Relaxed surfaces of Zr4N5 (C2/m)

Miller indices refer to the conventional cell with roughly a = 10.8 Å, b = 3.2 Å, c = 8.1 Å, beta = 122.2°. A slab's termination, or an adsorbate's site, needn't be the most stable one. Unless it was free, the lattice is the bulk crystal's, which may come from another functional.

A (201) slab (20 N and 16 Zr atoms), relaxed in r2SCAN:
36
Lattice="3.2236 0 0 1.6118 11.9212 0 0 0 26.6018" pbc="T T F"
N 1.612 9.055 7.516
Zr 3.224 7.804 7.98
N 1.612 6.115 8.109
Zr 3.224 4.72 8.625
N 1.612 3.078 8.752
Zr 3.224 1.532 9
Zr 1.612 10.21 9.175
N 3.224 11.879 9.166
N 3.224 8.85 9.776
N 3.224 4.812 10.654
N 3.224 1.792 11.067
Zr 1.612 3.404 11.174
Zr 1.612 0.198 11.526
N 1.612 10.56 11.716
Zr 3.224 8.939 11.875
N 1.612 7.421 12.402
Zr 3.224 5.859 12.502
N 1.612 4.422 13
N 1.612 0.449 13.602
Zr 1.612 10.933 14.1
N 3.224 9.371 14.2
Zr 1.612 7.853 14.726
N 3.224 6.233 14.885
Zr 1.612 4.673 15.076
Zr 1.612 1.467 15.427
N 3.224 3.079 15.534
N 3.224 0.059 15.947
N 1.612 7.942 16.826
N 1.612 4.913 17.436
Zr 3.224 6.583 17.426
Zr 3.224 3.339 17.601
N 1.612 1.793 17.85
Zr 3.224 0.151 17.977
N 3.224 10.677 18.493
Zr 1.612 8.988 18.622
N 3.224 7.737 19.085

A (101) slab (25 N and 20 Zr atoms), relaxed in r2SCAN:
45
Lattice="3.2236 0 0 0 16.6249 0 0 0 24.3236" pbc="T T F"
N 1.612 12.451 7.673
Zr 0 13.702 7.677
N 1.612 15.435 7.653
Zr 0 0.312 7.788
N 1.612 1.884 7.84
N 1.612 4.956 7.755
N 1.612 7.932 7.784
Zr 0 3.542 8.013
Zr 0 6.657 7.985
Zr 1.612 8.741 9.654
Zr 1.612 11.903 9.694
N 0 0.222 9.888
N 0 10.338 9.919
N 0 13.571 9.873
N 0 3.278 10.025
N 0 7.294 9.974
Zr 1.612 15.231 10.028
Zr 1.612 1.785 10.26
N 1.612 11.91 12.034
Zr 0 3.916 12.073
Zr 0 7.069 12.062
N 1.612 14.95 12.096
N 1.612 2.429 12.228
N 1.612 8.69 12.162
N 1.612 5.469 12.289
Zr 0 10.31 12.262
Zr 0 13.463 12.251
Zr 1.612 15.594 14.063
Zr 1.612 2.148 14.295
N 0 10.085 14.349
N 0 14.101 14.299
N 0 0.533 14.436
N 0 7.041 14.405
N 0 3.808 14.45
Zr 1.612 5.476 14.63
Zr 1.612 8.638 14.67
Zr 0 10.722 16.338
Zr 0 13.837 16.311
Zr 0 0.442 16.536
N 1.612 9.447 16.539
N 1.612 15.495 16.483
Zr 0 3.677 16.647
N 1.612 12.423 16.568
N 1.612 1.944 16.67
N 1.612 4.928 16.65

A (001) slab (10 N and 8 Zr atoms), relaxed in r2SCAN:
18
Lattice="3.2236 0 0 -1.6118 5.39 0 0 0 27.0004" pbc="T T F"
N 0 5.154 7.589
Zr 0 0.927 8.089
N 1.612 2.435 8.804
Zr 0 3.902 9.246
N 1.612 5.38 10.055
Zr 1.612 1.465 10.924
N 0 2.971 11.384
Zr 1.612 4.281 12.245
N 1.612 0.328 12.67
N 1.612 4.043 14.331
Zr 1.612 0.089 14.755
N 0 1.4 15.617
Zr 1.612 2.906 16.076
N 0 4.38 16.945
Zr 0 0.469 17.754
N 1.612 1.936 18.197
Zr 0 3.444 18.911
N 1.612 4.606 19.412
